Relaxed structures: P63mc CdSe(10-10) on Pm-3m CsPbF3(100)

3 cells of CdSe(10-10) on 4 of CsPbF3(100), with [0001] along [011]; the film is strained by +4.6% and −3.7% in the plane and −0.8% along its normal. The learned potential PET-MAD placed the film on the substrate, for up to three pairs of terminations. DFT then relaxed up to 6 Å on each side of the interface, with the rest of the substrate held and the rest of the film rigid, and the same atoms of each slab alone.

The interface (36 Cd, 16 Cs, 48 F, 16 Pb and 36 Se atoms), relaxed in r2SCAN+rVV10:
152
Lattice="4.8015 4.8015 0 -9.603 9.603 0 0 0 53.76" pbc="T T F"
Pb 2.391 2.399 7.245
Pb -2.411 7.2 7.245
Pb 2.391 7.2 7.245
Pb -2.411 12.002 7.245
F -0.001 2.4 7.655
F -2.412 4.804 7.655
F 2.389 4.804 7.655
F -4.802 7.201 7.655
F -0.001 7.201 7.655
F -7.214 9.605 7.655
F -2.412 9.605 7.655
F -4.802 12.003 7.655
F 2.397 2.399 9.453
F -2.404 7.201 9.453
F 2.397 7.201 9.453
F -2.404 12.002 9.453
Cs -0.006 4.801 9.593
Cs 4.796 4.801 9.593
Cs -4.807 9.602 9.593
Cs -0.006 9.602 9.593
Pb -2.401 2.401 11.944
F 0 2.401 11.944
Pb 2.401 2.401 11.944
F -2.401 4.801 11.944
F 2.401 4.801 11.944
Pb -7.202 7.202 11.944
F -4.801 7.202 11.944
Pb -2.401 7.202 11.944
F 0 7.202 11.944
F -7.202 9.603 11.944
F -2.401 9.603 11.944
F -4.801 12.004 11.944
Cs 0 0 14.344
F -2.401 2.401 14.344
F 2.401 2.401 14.344
Cs -4.801 4.801 14.344
Cs 0 4.801 14.344
F -7.202 7.202 14.344
F -2.401 7.202 14.344
Cs -4.801 9.603 14.344
Pb -2.401 2.401 16.745
F 0 2.401 16.745
Pb 2.401 2.401 16.745
F -2.401 4.801 16.745
F 2.401 4.801 16.745
Pb -7.202 7.202 16.745
F -4.801 7.202 16.745
Pb -2.401 7.202 16.745
F 0 7.202 16.745
F -7.202 9.603 16.745
F -2.401 9.603 16.745
F -4.801 12.004 16.745
Cs 0 0 19.146
F -2.401 2.401 19.146
F 2.401 2.401 19.146
Cs -4.801 4.801 19.146
Cs 0 4.801 19.146
F -7.202 7.202 19.146
F -2.401 7.202 19.146
Cs -4.801 9.603 19.146
F -4.787 7.127 21.134
F -7.15 9.648 21.112
F -2.42 9.729 21.246
F -2.349 4.873 21.287
F -4.709 12.006 21.335
Pb -7.161 7.256 21.43
Pb -2.398 7.207 21.506
F 0.05 7.258 21.534
Pb 2.376 2.407 21.611
F 0.076 1.97 21.674
Pb -2.396 2.403 21.668
F 2.071 4.87 22.072
Cs -4.76 9.469 23.415
Cs -4.897 4.915 23.579
Cs -9.349 9.362 23.691
F -7.091 11.177 23.747
Cs -0.34 4.976 23.834
F -2.896 6.923 23.802
F -2.619 3.101 23.877
F -6.758 7.664 24.412
Se 2.475 4.259 26.455
Se -0.696 7.443 26.534
Cd -6.927 7.55 26.575
Se -3.988 10.572 26.624
Cd -3.729 4.32 27.236
Cd -0.612 1.135 27.3
Se -4.625 6.723 27.688
Se -7.802 9.868 27.687
Se -1.312 3.583 27.803
Cd 0.578 5.514 27.806
Cd -2.716 8.605 27.795
Cd -5.984 11.839 27.751
Cd -5.139 6.231 30.25
Se -2.183 9.139 30.342
Cd -8.316 9.388 30.257
Se -5.412 12.345 30.312
Cd -1.901 3.038 30.351
Se 1.039 5.967 30.358
Se 0.218 1.953 31.445
Se -2.983 5.154 31.445
Se -6.184 8.355 31.445
Cd 2.088 3.817 31.486
Cd -1.113 7.018 31.486
Cd -4.314 10.219 31.486
Cd -0.316 1.42 33.981
Se 2.622 4.351 34.021
Cd -3.517 4.621 33.981
Se -0.579 7.552 34.021
Cd -6.718 7.822 33.981
Se -3.779 10.753 34.021
Se -1.383 3.554 35.164
Cd 0.487 5.418 35.204
Se -4.584 6.755 35.164
Cd -2.714 8.619 35.204
Se -7.785 9.956 35.164
Cd -5.915 11.82 35.204
Cd -1.916 3.021 37.699
Se 1.022 5.952 37.739
Cd -5.117 6.222 37.699
Se -2.179 9.153 37.739
Cd -8.318 9.423 37.699
Se -5.38 12.354 37.739
Se 0.218 1.953 38.882
Cd 2.088 3.817 38.922
Se -2.983 5.154 38.882
Cd -1.113 7.018 38.922
Se -6.184 8.355 38.882
Cd -4.314 10.219 38.922
Cd -0.316 1.42 41.418
Cd -3.517 4.621 41.418
Cd -6.718 7.822 41.418
Se 2.622 4.351 41.458
Se -0.579 7.552 41.458
Se -3.779 10.753 41.458
Se -1.408 3.528 42.613
Cd 0.463 5.392 42.581
Se -4.609 6.729 42.613
Cd -2.738 8.593 42.581
Se -7.81 9.93 42.613
Cd -5.939 11.794 42.581
Se 0.999 5.923 45.126
Se -2.203 9.124 45.126
Se -5.404 12.325 45.126
Cd -1.896 3.036 45.203
Cd -5.097 6.237 45.203
Cd -8.298 9.438 45.203
Cd 1.768 3.488 45.718
Cd -1.433 6.689 45.718
Cd -4.634 9.89 45.718
Se 0.061 1.791 46.486
Se -3.14 4.992 46.486
Se -6.341 8.193 46.486

The strained slab of P63mc CdSe(10-10) alone (36 Cd and 36 Se atoms), relaxed in r2SCAN+rVV10:
72
Lattice="4.8015 4.8015 0 -9.603 9.603 0 0 0 33.6" pbc="T T F"
Se 2.476 4.209 6.766
Se -0.725 7.41 6.766
Se -3.926 10.611 6.769
Cd -0.621 1.104 7.534
Cd -3.821 4.304 7.534
Cd -7.022 7.506 7.534
Cd 0.516 5.45 8.046
Cd -2.684 8.652 8.047
Cd -5.885 11.853 8.047
Se -1.393 3.536 8.126
Se -4.592 6.737 8.125
Se -7.794 9.939 8.125
Se 1.005 5.937 10.64
Se -2.195 9.14 10.64
Se -5.395 12.34 10.641
Cd -1.931 3.004 10.671
Cd -5.131 6.206 10.67
Cd -8.332 9.407 10.67
Se 0.229 1.964 11.794
Cd 2.099 3.828 11.834
Se -2.972 5.165 11.794
Cd -1.102 7.029 11.834
Se -6.173 8.366 11.794
Cd -4.303 10.23 11.834
Cd -0.304 1.431 14.329
Cd -3.505 4.632 14.329
Cd -6.706 7.833 14.329
Se 2.634 4.362 14.369
Se -0.567 7.563 14.369
Se -3.768 10.764 14.369
Se -1.371 3.565 15.512
Se -4.572 6.766 15.512
Se -7.773 9.967 15.512
Cd 0.499 5.429 15.553
Cd -2.702 8.63 15.553
Cd -5.903 11.831 15.553
Cd -1.905 3.032 18.048
Cd -5.106 6.233 18.048
Cd -8.307 9.434 18.048
Se 1.034 5.963 18.088
Se -2.167 9.164 18.088
Se -5.368 12.365 18.088
Se 0.229 1.964 19.23
Se -2.972 5.165 19.23
Se -6.173 8.366 19.23
Cd 2.099 3.829 19.271
Cd -1.102 7.029 19.271
Cd -4.303 10.23 19.271
Cd -0.304 1.431 21.766
Se 2.634 4.362 21.806
Cd -3.505 4.632 21.766
Se -0.567 7.563 21.806
Cd -6.706 7.833 21.766
Se -3.768 10.764 21.806
Cd 0.474 5.403 22.929
Cd -2.727 8.604 22.929
Cd -5.928 11.805 22.929
Se -1.397 3.54 22.961
Se -4.598 6.741 22.961
Se -7.798 9.942 22.961
Se 1.01 5.934 25.474
Se -2.191 9.135 25.474
Se -5.392 12.336 25.474
Cd -1.884 3.047 25.552
Cd -5.085 6.248 25.552
Cd -8.286 9.449 25.552
Cd 1.779 3.499 26.067
Cd -1.422 6.7 26.067
Cd -4.623 9.901 26.067
Se 0.072 1.802 26.834
Se -3.129 5.003 26.834
Se -6.33 8.204 26.834

The interface (36 Cd, 16 Cs, 48 F, 16 Pb and 36 Se atoms), relaxed in r2SCAN+rVV10:
152
Lattice="4.8015 4.8015 0 -9.603 9.603 0 0 0 53.76" pbc="T T F"
F 2.376 2.401 7.24
F -2.426 7.202 7.24
F 2.376 7.202 7.24
F -2.426 12.004 7.24
Cs -4.78 4.804 7.404
Cs 0.022 4.804 7.404
Cs -9.581 9.606 7.404
Cs -4.78 9.606 7.404
F 0.057 2.371 9.425
F -2.455 4.824 9.431
F 2.346 4.824 9.431
F -4.745 7.172 9.425
F 0.057 7.172 9.425
F -7.257 9.626 9.431
F -2.455 9.626 9.431
F -4.745 11.974 9.425
Pb -2.368 2.416 9.539
Pb -7.169 7.218 9.539
Pb -2.368 7.218 9.539
Pb -7.169 12.019 9.539
Cs 0 0 12.079
F -2.401 2.401 12.079
F 2.401 2.401 12.079
Cs -4.801 4.801 12.079
Cs 0 4.801 12.079
F -7.202 7.202 12.079
F -2.401 7.202 12.079
Cs -4.801 9.603 12.079
Pb -2.401 2.401 14.48
F 0 2.401 14.48
Pb 2.401 2.401 14.48
F -2.401 4.801 14.48
F 2.401 4.801 14.48
Pb -7.202 7.202 14.48
F -4.801 7.202 14.48
Pb -2.401 7.202 14.48
F 0 7.202 14.48
F -7.202 9.603 14.48
F -2.401 9.603 14.48
F -4.801 12.004 14.48
Cs 0 0 16.881
F -2.401 2.401 16.881
F 2.401 2.401 16.881
Cs -4.801 4.801 16.881
Cs 0 4.801 16.881
F -7.202 7.202 16.881
F -2.401 7.202 16.881
Cs -4.801 9.603 16.881
Pb -2.401 2.401 19.282
F 0 2.401 19.282
Pb 2.401 2.401 19.282
F -2.401 4.801 19.282
F 2.401 4.801 19.282
Pb -7.202 7.202 19.282
F -4.801 7.202 19.282
Pb -2.401 7.202 19.282
F 0 7.202 19.282
F -7.202 9.603 19.282
F -2.401 9.603 19.282
F -4.801 12.004 19.282
Cs -4.87 9.535 21.514
F -2.281 2.534 21.646
Cs -0.011 4.796 21.552
Cs -4.739 4.894 21.645
Cs -9.509 9.665 21.643
F -2.667 7.172 21.757
F -7.232 11.735 21.755
F -6.972 7.434 21.871
F -2.518 9.634 23.234
F -4.774 11.888 23.234
F 2.445 4.879 23.299
F 0.073 7.249 23.306
F 0.068 2.489 23.541
F -2.313 4.872 23.55
Pb -2.363 2.439 23.876
Pb 2.394 2.58 23.975
Pb -2.224 7.198 23.978
Pb -2.637 11.77 24.029
F -4.697 6.872 24.455
F -7.537 9.714 24.455
Cd -4.883 6.375 26.628
Se -1.902 9.334 26.581
Cd -8.039 9.53 26.628
Se -5.08 12.512 26.581
Se 1.285 6.097 26.727
Cd -1.755 3.057 27.341
Se 0.67 2.201 27.713
Se -2.61 5.482 27.714
Se -5.79 8.624 27.706
Cd -3.898 10.517 27.847
Cd 2.575 4.098 27.884
Cd -0.714 7.387 27.885
Cd -6.303 8.113 30.248
Cd 0.139 1.716 30.289
Cd -3.098 4.953 30.29
Se 3.056 4.662 30.403
Se -0.146 7.865 30.403
Se -3.367 11.044 30.377
Se -0.97 3.843 31.466
Cd 0.9 5.707 31.506
Se -4.171 7.044 31.466
Cd -2.301 8.908 31.506
Se -7.372 10.245 31.466
Cd -5.502 12.109 31.506
Cd -1.504 3.31 34.002
Se 1.434 6.241 34.041
Cd -4.705 6.511 34.002
Se -1.767 9.442 34.041
Cd -7.906 9.712 34.002
Se -4.968 12.643 34.041
Se 0.63 2.243 35.184
Cd 2.5 4.107 35.225
Se -2.571 5.444 35.184
Cd -0.701 7.308 35.225
Se -5.772 8.645 35.184
Cd -3.902 10.509 35.225
Cd 0.097 1.71 37.72
Cd -3.104 4.91 37.72
Cd -6.305 8.111 37.72
Se 3.035 4.641 37.76
Se -0.166 7.842 37.76
Se -3.367 11.043 37.76
Se -0.97 3.843 38.902
Cd 0.9 5.707 38.943
Se -4.171 7.044 38.902
Cd -2.301 8.908 38.943
Se -7.372 10.245 38.902
Cd -5.502 12.109 38.943
Cd -1.504 3.31 41.438
Cd -4.705 6.511 41.438
Cd -7.906 9.712 41.438
Se 1.434 6.241 41.478
Se -1.767 9.442 41.478
Se -4.968 12.643 41.478
Se 0.605 2.217 42.634
Cd 2.476 4.081 42.601
Se -2.596 5.418 42.634
Cd -0.725 7.282 42.601
Se -5.797 8.619 42.634
Cd -3.926 10.483 42.601
Se 3.011 4.612 45.146
Se -0.19 7.813 45.146
Se -3.39 11.014 45.146
Cd 0.117 1.725 45.224
Cd -3.084 4.926 45.224
Cd -6.285 8.127 45.224
Cd 0.58 5.378 45.739
Cd -2.621 8.579 45.739
Cd -5.822 11.78 45.739
Se -1.127 3.681 46.506
Se -4.328 6.882 46.506
Se -7.529 10.083 46.506
